Relaxed structures from a DFT study of O on Te's site beside a vacancy of Te in the same plane in free-standing monolayer 2H-MoTe2

They can include metastable forms and reference structures, such as a clean host or a free molecule. Learned potentials proposed many of the starting structures, and made any amorphous part.

A slab (Mo36OTe70, charge +1, net moment 1 μB), relaxed in HSE06:
107
Lattice="21.0747 0 0 -10.5374 18.2512 0 0 0 20" pbc="T T F"
Te 0.176 1.889 7.942
Te -8.561 17.081 8.15
Te 3.6 1.988 8.265
Te 17.366 1.973 8.29
Te -3.47 8.152 8.293
Te -0.046 8.171 8.273
Te 10.534 14.199 8.348
Te -5.156 17.198 8.329
Te 5.144 17.164 8.286
Te 7.047 2.045 8.393
Te 13.983 2.019 8.359
Te 10.534 2.051 8.415
Te 5.207 5.077 8.384
Te 8.76 5.087 8.41
Te 12.302 5.09 8.419
Te 3.464 8.078 8.411
Te 6.994 8.103 8.421
Te 10.525 8.112 8.416
Te 14.051 8.129 8.393
Te -5.257 11.133 8.396
Te 1.76 11.138 8.407
Te 5.263 11.134 8.396
Te 8.767 11.15 8.403
Te 12.282 11.146 8.381
Te -1.745 11.178 8.396
Te -6.974 14.138 8.371
Te -3.47 14.18 8.373
Te 0.015 14.193 8.391
Te 3.501 14.162 8.404
Te 7.024 14.21 8.381
Te -1.721 17.235 8.386
Te 1.732 17.234 8.407
Te 8.809 17.361 8.367
Te 1.525 5.035 8.491
Te 15.917 5.136 8.469
Mo 19.467 1.495 9.947
Mo -10.131 18.212 9.936
Mo 1.751 2.753 10.032
Mo 5.238 3.037 10.147
Te -1.722 4.276 10.089
Mo -0.321 6.384 10.141
Mo -8.759 15.22 10.106
Mo -5.222 15.197 10.147
Mo 8.806 15.253 10.126
Mo -6.959 18.183 10.07
Mo 6.756 18.185 10.118
Mo 10.533 0.012 10.194
Mo 12.312 3.046 10.201
Mo 15.703 3.016 10.16
Mo 8.779 3.065 10.196
Mo 3.444 6.05 10.174
Mo 6.977 6.064 10.194
Mo 10.526 6.086 10.203
Mo 14.06 6.143 10.188
Mo -3.249 6.334 10.152
Mo -5.223 9.091 10.178
Mo -1.759 9.117 10.172
Mo 1.68 9.093 10.183
Mo 5.226 9.121 10.197
Mo 8.766 9.128 10.197
Mo 12.297 9.142 10.19
Mo 3.522 12.14 10.192
Mo 14.047 12.134 10.171
Mo -3.507 12.17 10.178
Mo 0.012 12.174 10.188
Mo 7.012 12.184 10.181
Mo 10.541 12.193 10.167
Mo -1.736 15.205 10.181
Mo 1.756 15.2 10.19
Mo 5.262 15.224 10.17
Mo -3.48 18.245 10.163
Mo 3.516 18.245 10.177
O 0.214 1.742 10.917
Te 8.892 17.463 11.745
Te 1.471 4.915 11.763
Te 3.469 1.962 11.92
Te 6.995 2.033 11.949
Te 17.54 1.998 11.893
Te 15.955 5.118 11.862
Te -7.015 14.197 11.916
Te 7.063 14.25 11.938
Te 10.548 14.259 11.921
Te -8.681 17.237 11.931
Te -5.24 17.227 11.925
Te 10.53 2.046 11.984
Te 14.035 2.014 12.007
Te 5.181 5.038 11.965
Te 8.751 5.082 11.99
Te 12.317 5.092 11.98
Te -3.465 8.131 12.04
Te 3.447 8.055 11.963
Te 6.99 8.1 11.976
Te 10.53 8.122 11.982
Te 14.063 8.133 11.981
Te -5.265 11.142 11.958
Te 1.756 11.131 11.97
Te 5.272 11.145 11.987
Te -1.753 11.167 11.963
Te 8.779 11.176 11.963
Te 12.28 11.172 11.974
Te -3.501 14.196 11.965
Te 0.007 14.195 11.983
Te 3.52 14.177 11.966
Te -1.753 17.237 11.975
Te 1.749 17.237 11.971
Te 5.207 17.193 12.028
Te -0.052 8.123 12.058

A slab (Mo36OTe70, charge -1, net moment 1 μB), relaxed in HSE06:
107
Lattice="21.0747 0 0 -10.5374 18.2512 0 0 0 20" pbc="T T F"
Te 0.062 1.968 7.924
Te -1.782 5.036 8.231
Te 17.567 2.037 8.301
Te 1.745 5.04 8.317
Te -3.525 8.134 8.343
Te 0.014 8.11 8.341
Te 3.534 2.034 8.371
Te 15.786 5.077 8.371
Te -5.269 11.157 8.448
Te -1.743 11.165 8.444
Te 10.538 14.174 8.437
Te -8.769 17.21 8.362
Te -5.238 17.229 8.413
Te 5.282 17.243 8.438
Te 8.805 17.239 8.384
Te 7.036 2.033 8.46
Te 10.546 2.033 8.486
Te 14.065 2.037 8.464
Te 5.262 5.077 8.453
Te 8.773 5.072 8.509
Te 12.282 5.069 8.474
Te 3.507 8.077 8.482
Te 7.018 8.105 8.502
Te 10.529 8.106 8.501
Te 14.043 8.107 8.469
Te 1.772 11.149 8.462
Te 5.272 11.139 8.499
Te 8.776 11.141 8.504
Te 12.291 11.146 8.477
Te -7.017 14.186 8.452
Te -3.497 14.199 8.453
Te 0.021 14.203 8.467
Te 3.529 14.195 8.495
Te 7.034 14.192 8.475
Te -1.735 17.242 8.477
Te 1.774 17.243 8.478
Mo -1.504 2.917 9.884
Mo 0.04 0.202 10.025
Mo 1.569 2.926 10.011
Mo -0.084 6.023 10.029
Mo 3.504 0 10.15
Mo -3.458 6.094 10.057
Mo 7.012 0.001 10.238
Mo 14.088 0.006 10.246
Mo 17.615 0.066 10.153
Mo 5.245 3.05 10.214
Mo 15.888 3.074 10.179
Mo 3.444 5.999 10.214
Mo 14.07 6.066 10.23
Mo -5.231 9.112 10.213
Mo -1.749 9.073 10.163
Mo 1.717 9.09 10.217
Mo -7.019 12.163 10.248
Mo -3.512 12.166 10.231
Mo 0.015 12.165 10.241
Mo -5.263 15.224 10.227
Mo 8.822 15.234 10.217
Mo 12.275 15.222 10.204
Mo 10.558 0.007 10.268
Mo 8.776 3.029 10.273
Mo 12.311 3.05 10.262
Mo 6.99 6.076 10.281
Mo 10.546 6.081 10.285
Mo 5.256 9.103 10.281
Mo 8.776 9.113 10.293
Mo 12.296 9.128 10.269
Mo 3.515 12.152 10.273
Mo 7.026 12.174 10.28
Mo 10.546 12.177 10.264
Mo -1.746 15.203 10.251
Mo 1.765 15.218 10.267
Mo 5.302 15.239 10.256
O 0.024 2.027 10.928
Te 3.349 2.051 11.896
Te 17.849 2.191 11.866
Te 1.494 4.886 11.884
Te 15.955 5.086 11.95
Te -0.067 7.95 11.934
Te -8.853 17.35 11.911
Te 8.889 17.394 11.905
Te 6.974 2.025 12.028
Te 14.149 2.062 11.999
Te 5.187 5.037 12.034
Te -3.441 8.015 11.957
Te 3.443 8.032 12.008
Te 14.096 8.095 12.014
Te -5.247 11.127 12.018
Te -1.75 11.093 11.98
Te 1.738 11.102 12.03
Te 12.309 11.162 12.05
Te -7.037 14.227 12.005
Te -3.518 14.192 12.022
Te 0.006 14.184 12.04
Te 3.539 14.208 12.04
Te 7.069 14.247 12.035
Te 10.551 14.236 12.027
Te -1.763 17.24 12.029
Te -5.317 17.264 11.997
Te 1.795 17.253 12.046
Te 5.368 17.312 12.003
Te 10.556 2.032 12.054
Te 8.766 5.06 12.058
Te 12.339 5.068 12.052
Te 7.002 8.095 12.076
Te 10.552 8.108 12.071
Te 5.263 11.142 12.064
Te 8.789 11.164 12.061

A slab (Mo36OTe70, charge -1, net moment 1 μB), relaxed in HSE06:
107
Lattice="21.0747 0 0 -10.5374 18.2512 0 0 0 20" pbc="T T F"
Te 0.055 1.974 7.931
Te -1.788 5.034 8.229
Te 17.563 2.042 8.309
Te 1.734 5.045 8.327
Te -3.53 8.13 8.348
Te 0.006 8.105 8.347
Te 3.523 2.039 8.371
Te 15.786 5.081 8.378
Te -5.276 11.156 8.447
Te -1.75 11.164 8.436
Te -7.025 14.189 8.447
Te -3.505 14.2 8.449
Te 10.531 14.179 8.436
Te -8.778 17.216 8.367
Te -5.249 17.233 8.411
Te 5.278 17.248 8.437
Te 8.8 17.245 8.384
Te 7.026 2.036 8.457
Te 10.539 2.037 8.481
Te 14.06 2.04 8.457
Te 5.252 5.079 8.453
Te 8.766 5.074 8.5
Te 12.279 5.071 8.472
Te 3.5 8.078 8.477
Te 7.012 8.106 8.497
Te 10.524 8.108 8.495
Te 14.037 8.109 8.462
Te 1.766 11.148 8.459
Te 5.266 11.141 8.493
Te 8.77 11.144 8.495
Te 12.285 11.149 8.473
Te 0.013 14.204 8.46
Te 3.524 14.197 8.485
Te 7.029 14.197 8.472
Te -1.744 17.245 8.467
Te 1.768 17.246 8.472
Mo -1.508 2.925 9.893
Mo 0.031 0.206 10.031
Mo 1.564 2.929 10.018
Mo -0.101 6.019 10.039
Mo -3.452 6.092 10.063
Mo 3.498 0.006 10.151
Mo 7.007 0.002 10.233
Mo 14.08 0.012 10.242
Mo 17.611 0.067 10.156
Mo 5.235 3.052 10.214
Mo 15.875 3.075 10.181
Mo 3.438 6.007 10.216
Mo 14.064 6.075 10.229
Mo -5.242 9.11 10.212
Mo -1.755 9.078 10.163
Mo 1.716 9.089 10.216
Mo -7.025 12.168 10.244
Mo -3.516 12.165 10.226
Mo 0.006 12.165 10.234
Mo -5.272 15.225 10.223
Mo -1.753 15.208 10.243
Mo 8.816 15.24 10.215
Mo 12.27 15.223 10.203
Mo 10.548 0.008 10.26
Mo 8.769 3.035 10.267
Mo 12.307 3.05 10.257
Mo 6.986 6.077 10.276
Mo 10.537 6.082 10.279
Mo 5.248 9.105 10.275
Mo 8.77 9.119 10.286
Mo 12.293 9.129 10.264
Mo 3.509 12.157 10.266
Mo 7.022 12.176 10.274
Mo 10.536 12.179 10.259
Mo 1.761 15.218 10.258
Mo 5.292 15.241 10.251
O 0.017 2.031 10.936
Te 3.344 2.053 11.902
Te 17.838 2.194 11.868
Te 1.488 4.892 11.89
Te 15.947 5.091 11.949
Te -0.073 7.955 11.935
Te -8.858 17.351 11.912
Te 8.881 17.395 11.911
Te 6.97 2.027 12.023
Te 10.549 2.033 12.047
Te 14.138 2.063 12.001
Te 5.183 5.041 12.031
Te 12.331 5.07 12.046
Te -3.446 8.018 11.958
Te 3.44 8.039 12.011
Te 14.087 8.099 12.016
Te -5.254 11.129 12.012
Te -1.756 11.098 11.98
Te 1.732 11.107 12.023
Te 12.301 11.164 12.043
Te -7.043 14.228 12.004
Te -3.523 14.194 12.014
Te -0.001 14.186 12.031
Te 3.531 14.21 12.035
Te 7.061 14.248 12.029
Te 10.543 14.237 12.024
Te -1.769 17.242 12.024
Te -5.321 17.265 11.993
Te 1.786 17.254 12.037
Te 5.358 17.312 12
Te 8.761 5.062 12.054
Te 6.997 8.099 12.069
Te 10.544 8.111 12.063
Te 5.256 11.146 12.056
Te 8.782 11.166 12.057

A slab (Mo36OTe70, charge -2), relaxed in HSE06:
107
Lattice="21.0747 0 0 -10.5374 18.2512 0 0 0 20" pbc="T T F"
Te 0.07 1.915 7.911
Te -1.753 4.984 8.156
Te 3.52 2.035 8.339
Te 17.607 2.015 8.284
Te 0.004 8.159 8.325
Te 1.61 5.072 8.442
Te 15.86 5.109 8.41
Te -3.502 8.112 8.399
Te -1.747 11.209 8.428
Te 10.529 14.151 8.45
Te -8.767 17.184 8.36
Te -5.243 17.233 8.415
Te 5.282 17.24 8.449
Te 8.786 17.197 8.369
Te 7.019 2.047 8.486
Te 10.553 2.047 8.503
Te 14.099 2.055 8.474
Te 5.213 5.083 8.476
Te 8.761 5.074 8.525
Te 12.296 5.072 8.493
Te 3.48 8.075 8.496
Te 6.996 8.095 8.54
Te 10.526 8.096 8.526
Te 14.052 8.096 8.477
Te -5.262 11.143 8.462
Te 5.257 11.129 8.521
Te 8.765 11.124 8.523
Te 12.291 11.128 8.501
Te 1.764 11.154 8.496
Te -7.014 14.17 8.453
Te -3.498 14.215 8.462
Te 0.022 14.225 8.477
Te 3.525 14.199 8.507
Te 7.018 14.172 8.493
Te -1.735 17.26 8.48
Te 1.779 17.259 8.493
Mo -1.512 2.895 9.859
Mo 0.009 0.148 10.001
Mo 1.547 2.826 9.994
Mo 3.501 0.015 10.142
Mo -3.298 6.044 10.079
Mo -0.336 6.2 10.056
Mo 7.008 0 10.244
Mo 17.619 0.064 10.153
Mo 5.194 3.047 10.224
Mo 15.953 3.08 10.169
Mo 3.421 6.033 10.242
Mo 14.088 6.072 10.245
Mo -5.244 9.099 10.228
Mo 1.698 9.081 10.239
Mo -1.719 9.151 10.161
Mo -3.507 12.179 10.236
Mo -5.274 15.228 10.23
Mo 8.808 15.214 10.225
Mo 12.279 15.196 10.204
Mo 10.554 0.017 10.277
Mo 14.102 0.02 10.254
Mo 8.776 3.041 10.289
Mo 12.334 3.054 10.274
Mo 6.972 6.053 10.303
Mo 10.543 6.07 10.305
Mo 5.219 9.103 10.308
Mo 8.771 9.106 10.317
Mo 12.306 9.105 10.289
Mo -7.011 12.158 10.258
Mo -0.007 12.191 10.251
Mo 3.514 12.167 10.293
Mo 7.016 12.157 10.301
Mo 10.535 12.159 10.28
Mo -1.745 15.227 10.258
Mo 1.769 15.23 10.279
Mo 5.294 15.239 10.271
O -0.022 1.96 10.907
Te 1.346 4.893 11.783
Te 3.31 2.045 11.917
Te 17.902 2.213 11.877
Te 16.031 5.089 11.936
Te -3.392 8.011 11.947
Te -8.861 17.337 11.891
Te 8.877 17.375 11.911
Te 6.952 2.032 12.025
Te 14.201 2.084 11.993
Te -0.11 8.021 12.015
Te 3.409 8.032 12.049
Te 14.109 8.082 12.044
Te -5.236 11.121 12.024
Te -1.759 11.129 12.003
Te 1.72 11.114 12.032
Te -7.036 14.221 12.013
Te -3.523 14.209 12.022
Te 7.059 14.238 12.047
Te 10.548 14.225 12.031
Te -5.333 17.271 11.994
Te -1.767 17.256 12.041
Te 5.377 17.324 12.012
Te 10.566 2.042 12.062
Te 5.145 5.028 12.053
Te 8.758 5.056 12.081
Te 12.356 5.064 12.066
Te 6.982 8.083 12.088
Te 10.552 8.096 12.089
Te 5.247 11.14 12.089
Te 8.782 11.153 12.083
Te 12.314 11.15 12.057
Te 0.003 14.206 12.05
Te 3.533 14.22 12.06
Te 1.803 17.273 12.051

A slab (Mo36OTe70, charge +2), relaxed in rev-vdW-DF2:
107
Lattice="21.2289 0 0 -10.6145 18.3848 0 0 0 20" pbc="T T F"
Te 0.162 1.91 7.918
Te -8.646 17.212 8.109
Te 3.609 2.037 8.242
Te 14.096 2.034 8.344
Te 17.512 1.983 8.265
Te -3.494 8.193 8.279
Te -0.031 8.194 8.261
Te -7.036 14.24 8.341
Te 10.611 14.303 8.329
Te -5.223 17.343 8.312
Te 5.184 17.284 8.26
Te 7.088 2.071 8.367
Te 10.608 2.07 8.393
Te 5.261 5.133 8.36
Te 8.835 5.131 8.381
Te 12.399 5.128 8.391
Te 16.039 5.164 8.45
Te 3.502 8.151 8.385
Te 7.056 8.171 8.397
Te 10.609 8.174 8.393
Te 14.162 8.186 8.374
Te -5.296 11.212 8.369
Te -1.758 11.235 8.382
Te 1.772 11.214 8.386
Te 5.307 11.22 8.377
Te 8.836 11.235 8.384
Te 12.375 11.226 8.356
Te -3.507 14.282 8.352
Te 0.007 14.291 8.37
Te 3.525 14.264 8.386
Te 7.074 14.314 8.362
Te -1.745 17.364 8.359
Te 1.742 17.361 8.386
Te 8.862 17.477 8.361
Te 1.589 5.064 8.45
Mo -10.2 18.332 9.942
Mo 19.602 1.493 9.962
Mo 1.722 2.778 10.032
Mo 5.258 3.073 10.147
Te -1.748 4.281 10.132
Mo -0.268 6.377 10.15
Mo -8.821 15.348 10.107
Mo -5.287 15.311 10.143
Mo 8.869 15.36 10.136
Mo 6.792 18.309 10.127
Mo -7.062 18.369 10.06
Mo 7.097 0.007 10.159
Mo 10.6 0.014 10.192
Mo 15.841 3.032 10.167
Mo 8.834 3.098 10.194
Mo 12.402 3.075 10.2
Mo 3.483 6.11 10.179
Mo 7.044 6.116 10.195
Mo 10.612 6.13 10.203
Mo 14.167 6.178 10.191
Mo -3.287 6.357 10.164
Mo -1.76 9.145 10.178
Mo 1.702 9.149 10.188
Mo -5.253 9.16 10.182
Mo 5.272 9.187 10.201
Mo 8.837 9.197 10.2
Mo 12.393 9.21 10.192
Mo 3.545 12.225 10.196
Mo 14.149 12.224 10.171
Mo -3.539 12.251 10.178
Mo 0.01 12.253 10.19
Mo 7.067 12.277 10.187
Mo 10.627 12.283 10.17
Mo -1.761 15.321 10.179
Mo 1.763 15.311 10.191
Mo 5.302 15.338 10.176
Mo 3.548 18.374 10.18
O 0.242 1.764 10.945
Te 1.537 4.939 11.807
Te 8.952 17.587 11.77
Te 3.475 2.002 11.936
Te 17.675 2.009 11.938
Te 16.065 5.147 11.896
Te -7.073 14.3 11.944
Te 10.631 14.362 11.949
Te -5.309 17.373 11.93
Te 14.14 2.03 12.025
Te 7.038 2.057 11.97
Te 10.603 2.065 12.002
Te 5.237 5.092 11.992
Te 8.826 5.123 12.017
Te 12.411 5.129 12.009
Te 3.486 8.127 11.998
Te 7.054 8.165 12.004
Te 10.616 8.181 12.007
Te 14.171 8.191 12.005
Te -5.304 11.225 11.987
Te -1.767 11.229 11.983
Te 1.767 11.208 11.998
Te 5.314 11.229 12.015
Te 8.85 11.26 11.99
Te 12.376 11.251 12.002
Te -3.541 14.302 11.983
Te -0.004 14.296 12.004
Te 3.539 14.279 11.991
Te 7.112 14.353 11.972
Te -8.763 17.371 11.97
Te -1.779 17.367 11.997
Te 1.754 17.365 11.993
Te -0.037 8.15 12.082
Te -3.492 8.179 12.068
Te 5.241 17.315 12.066

A slab (Mo36OTe70, charge +1, net moment 1 μB), relaxed in rev-vdW-DF2:
107
Lattice="21.2289 0 0 -10.6145 18.3848 0 0 0 20" pbc="T T F"
Te -0.006 2.009 7.911
Te -1.789 5.061 8.104
Te 3.533 2.059 8.324
Te 17.727 2.059 8.274
Te 1.722 5.109 8.284
Te 0.01 8.137 8.326
Te -8.866 17.354 8.342
Te 7.073 2.056 8.421
Te 10.626 2.058 8.448
Te 14.181 2.057 8.415
Te 5.282 5.122 8.418
Te 12.386 5.114 8.439
Te 15.947 5.138 8.363
Te -3.549 8.13 8.35
Te 3.532 8.14 8.433
Te 14.145 8.165 8.423
Te -5.31 11.222 8.418
Te -1.761 11.233 8.392
Te 1.78 11.222 8.426
Te 12.374 11.224 8.446
Te -7.079 14.289 8.415
Te -3.534 14.296 8.417
Te 0.017 14.302 8.431
Te 3.556 14.297 8.449
Te 7.083 14.297 8.446
Te 10.608 14.282 8.408
Te -5.296 17.362 8.377
Te -1.756 17.371 8.431
Te 1.788 17.372 8.439
Te 5.327 17.372 8.397
Te 8.862 17.366 8.351
Te 8.836 5.113 8.467
Te 7.065 8.164 8.467
Te 10.607 8.168 8.469
Te 5.309 11.221 8.466
Te 8.839 11.222 8.465
Mo -1.547 3.042 9.901
Mo -0.004 0.232 10.035
Mo 1.541 2.978 9.977
Mo -0.174 6.011 10.02
Mo 3.506 0.017 10.136
Mo 17.749 0.067 10.149
Mo 16.031 3.105 10.149
Mo -3.361 6.037 10.073
Mo -1.766 9.13 10.143
Mo 7.058 0.006 10.219
Mo 10.629 0.01 10.248
Mo 14.202 0.015 10.228
Mo 5.255 3.075 10.198
Mo 12.423 3.076 10.245
Mo 3.443 6.059 10.204
Mo 14.187 6.127 10.226
Mo 1.74 9.143 10.206
Mo -5.287 9.157 10.211
Mo -3.53 12.237 10.217
Mo 0 12.239 10.225
Mo 14.153 12.248 10.238
Mo -5.316 15.336 10.214
Mo -1.767 15.316 10.233
Mo 1.787 15.326 10.249
Mo 12.36 15.338 10.198
Mo 5.33 15.357 10.245
Mo 8.879 15.357 10.215
Mo 8.832 3.058 10.257
Mo 7.037 6.117 10.268
Mo 10.625 6.124 10.273
Mo 5.282 9.166 10.27
Mo 8.835 9.183 10.284
Mo 12.398 9.186 10.264
Mo 3.533 12.245 10.26
Mo 7.082 12.261 10.272
Mo 10.614 12.267 10.258
O -0.04 2.101 10.924
Te 3.333 2.084 11.9
Te 17.989 2.229 11.87
Te 1.46 4.93 11.889
Te -0.074 7.984 11.929
Te -8.935 17.489 11.924
Te 8.94 17.521 11.944
Te 7.011 2.047 12.033
Te 14.276 2.086 12.005
Te 5.208 5.077 12.041
Te 16.101 5.112 11.958
Te -3.456 8.032 11.956
Te 3.466 8.094 12.036
Te -5.285 11.201 12.031
Te -1.766 11.157 11.999
Te 1.743 11.179 12.04
Te -7.093 14.33 12.023
Te -3.551 14.291 12.027
Te 0.003 14.285 12.042
Te 10.624 14.343 12.047
Te 7.111 14.351 12.05
Te -5.369 17.4 12.002
Te -1.782 17.37 12.037
Te 1.808 17.385 12.047
Te 5.402 17.442 12.02
Te 10.637 2.054 12.056
Te 8.828 5.097 12.072
Te 12.437 5.105 12.064
Te 7.047 8.152 12.089
Te 10.626 8.166 12.085
Te 14.196 8.152 12.053
Te 5.296 11.225 12.076
Te 8.849 11.244 12.084
Te 12.394 11.241 12.067
Te 3.561 14.311 12.057

A slab (Mo36OTe70), relaxed in rev-vdW-DF2:
107
Lattice="21.2289 0 0 -10.6145 18.3848 0 0 0 20" pbc="T T F"
Te -0.007 2.01 7.912
Te -1.788 5.063 8.108
Te 3.532 2.061 8.323
Te 17.727 2.06 8.273
Te 1.725 5.109 8.283
Te -3.55 8.135 8.346
Te 0.01 8.139 8.323
Te -8.865 17.353 8.343
Te 7.073 2.057 8.425
Te 10.623 2.058 8.449
Te 14.179 2.06 8.416
Te 5.283 5.122 8.42
Te 12.384 5.116 8.442
Te 15.944 5.14 8.356
Te 3.532 8.143 8.437
Te 14.141 8.169 8.424
Te -5.312 11.224 8.417
Te -1.763 11.236 8.395
Te 1.78 11.224 8.426
Te 12.375 11.226 8.449
Te -7.08 14.291 8.415
Te -3.534 14.299 8.419
Te 0.015 14.303 8.43
Te 7.083 14.296 8.445
Te 10.607 14.28 8.409
Te -5.297 17.362 8.378
Te -1.757 17.373 8.432
Te 1.787 17.374 8.439
Te 5.325 17.372 8.401
Te 8.861 17.364 8.35
Te 8.834 5.115 8.468
Te 7.066 8.166 8.47
Te 10.603 8.168 8.469
Te 5.308 11.221 8.467
Te 8.836 11.223 8.467
Te 3.553 14.299 8.453
Mo -1.549 3.043 9.904
Mo -0.005 0.227 10.032
Mo 1.542 2.978 9.976
Mo -0.167 6.014 10.018
Mo 3.507 0.021 10.135
Mo 17.75 0.071 10.147
Mo 16.035 3.108 10.145
Mo -3.372 6.042 10.065
Mo -1.764 9.128 10.141
Mo 7.055 0.006 10.219
Mo 10.628 0.011 10.247
Mo 14.199 0.02 10.227
Mo 5.251 3.075 10.197
Mo 12.418 3.077 10.244
Mo 3.444 6.06 10.204
Mo 14.192 6.127 10.223
Mo 1.734 9.145 10.204
Mo -5.286 9.157 10.207
Mo -3.537 12.239 10.216
Mo 0.003 12.24 10.224
Mo -7.073 12.253 10.238
Mo -5.318 15.336 10.212
Mo -1.766 15.32 10.232
Mo 1.779 15.329 10.248
Mo 12.358 15.337 10.197
Mo 5.334 15.354 10.244
Mo 8.879 15.358 10.214
Mo 8.834 3.064 10.256
Mo 7.036 6.118 10.268
Mo 10.621 6.125 10.273
Mo 5.284 9.167 10.271
Mo 8.836 9.185 10.285
Mo 12.391 9.186 10.262
Mo 3.533 12.244 10.259
Mo 7.078 12.262 10.272
Mo 10.611 12.265 10.258
O -0.04 2.098 10.919
Te 3.332 2.084 11.9
Te 17.988 2.228 11.87
Te 1.464 4.931 11.887
Te -0.075 7.985 11.928
Te -8.934 17.488 11.919
Te 8.938 17.519 11.94
Te 7.011 2.048 12.028
Te 14.276 2.09 11.999
Te 5.207 5.077 12.039
Te 16.101 5.114 11.954
Te -3.456 8.034 11.951
Te 3.464 8.097 12.032
Te 14.195 8.154 12.046
Te -5.286 11.2 12.028
Te -1.768 11.158 11.992
Te 1.742 11.18 12.036
Te -7.094 14.332 12.021
Te -3.55 14.293 12.022
Te 0 14.285 12.04
Te 10.623 14.341 12.044
Te 7.112 14.351 12.049
Te -5.371 17.4 11.999
Te -1.783 17.372 12.034
Te 1.807 17.387 12.044
Te 5.401 17.443 12.014
Te 10.635 2.053 12.053
Te 8.827 5.099 12.071
Te 12.437 5.108 12.058
Te 7.048 8.153 12.088
Te 10.624 8.166 12.084
Te 5.294 11.226 12.075
Te 8.848 11.245 12.083
Te 12.395 11.242 12.062
Te 3.558 14.314 12.051

A slab (Mo36OTe70, charge -1, net moment 1 μB), relaxed in rev-vdW-DF2:
107
Lattice="21.2289 0 0 -10.6145 18.3848 0 0 0 20" pbc="T T F"
Te 0.041 1.977 7.893
Te -1.785 5.047 8.121
Te 17.715 2.044 8.266
Te 3.541 2.06 8.33
Te 1.696 5.102 8.346
Te 0.005 8.166 8.323
Te -8.848 17.334 8.342
Te 7.076 2.058 8.446
Te 14.186 2.066 8.442
Te 5.273 5.119 8.444
Te 15.959 5.141 8.389
Te -3.545 8.155 8.352
Te 14.146 8.163 8.446
Te -5.309 11.226 8.431
Te 1.778 11.228 8.448
Te -1.762 11.255 8.406
Te -7.073 14.284 8.426
Te -3.529 14.307 8.43
Te 0.018 14.313 8.445
Te 10.607 14.271 8.423
Te 8.857 17.348 8.352
Te -5.289 17.362 8.39
Te -1.752 17.378 8.45
Te 5.32 17.368 8.419
Te 10.627 2.059 8.472
Te 8.832 5.113 8.495
Te 12.386 5.112 8.463
Te 3.519 8.138 8.462
Te 7.058 8.16 8.498
Te 10.604 8.161 8.494
Te 5.302 11.215 8.487
Te 8.833 11.215 8.489
Te 12.377 11.219 8.466
Te 3.551 14.299 8.473
Te 7.076 14.288 8.46
Te 1.788 17.378 8.458
Mo -1.546 2.974 9.874
Mo 0.006 0.197 10.019
Mo 1.556 2.925 9.997
Mo -0.236 6.104 10.04
Mo 3.514 0.018 10.142
Mo -3.338 6.091 10.077
Mo 7.058 0.003 10.236
Mo 14.197 0.018 10.246
Mo 17.748 0.071 10.151
Mo 5.253 3.069 10.218
Mo 16.047 3.098 10.171
Mo 3.446 6.063 10.229
Mo 14.189 6.123 10.242
Mo 1.718 9.15 10.224
Mo -5.278 9.161 10.221
Mo -1.762 9.157 10.153
Mo -3.536 12.253 10.228
Mo 0.001 12.255 10.239
Mo -5.314 15.337 10.224
Mo -1.764 15.325 10.247
Mo 8.874 15.344 10.223
Mo 12.365 15.326 10.205
Mo 10.631 0.011 10.267
Mo 8.837 3.059 10.28
Mo 12.419 3.076 10.268
Mo 7.031 6.11 10.293
Mo 10.625 6.119 10.297
Mo 5.273 9.167 10.294
Mo 8.834 9.179 10.307
Mo 12.394 9.184 10.281
Mo 3.532 12.246 10.279
Mo -7.069 12.251 10.251
Mo 7.072 12.257 10.291
Mo 10.614 12.259 10.273
Mo 1.778 15.334 10.267
Mo 5.333 15.35 10.261
O -0.025 2.043 10.917
Te 3.341 2.074 11.923
Te 18.01 2.225 11.888
Te 1.421 4.932 11.866
Te -8.933 17.48 11.921
Te 8.942 17.516 11.937
Te 7.012 2.043 12.048
Te 14.283 2.091 12.017
Te 16.13 5.125 11.957
Te -0.098 8.022 11.976
Te -3.44 8.057 11.978
Te -5.281 11.203 12.039
Te -1.77 11.178 12.006
Te -7.091 14.33 12.032
Te -3.55 14.301 12.037
Te -5.372 17.398 12.011
Te 5.41 17.446 12.025
Te 10.639 2.051 12.076
Te 5.2 5.07 12.064
Te 8.826 5.095 12.093
Te 12.444 5.104 12.084
Te 3.448 8.095 12.053
Te 7.041 8.15 12.107
Te 10.628 8.163 12.103
Te 14.204 8.152 12.061
Te 1.736 11.186 12.052
Te 5.289 11.224 12.096
Te 8.847 11.242 12.098
Te 12.399 11.241 12.077
Te 0 14.294 12.058
Te 3.557 14.317 12.069
Te 7.111 14.349 12.064
Te 10.623 14.339 12.052
Te -1.782 17.373 12.052
Te 1.811 17.39 12.065
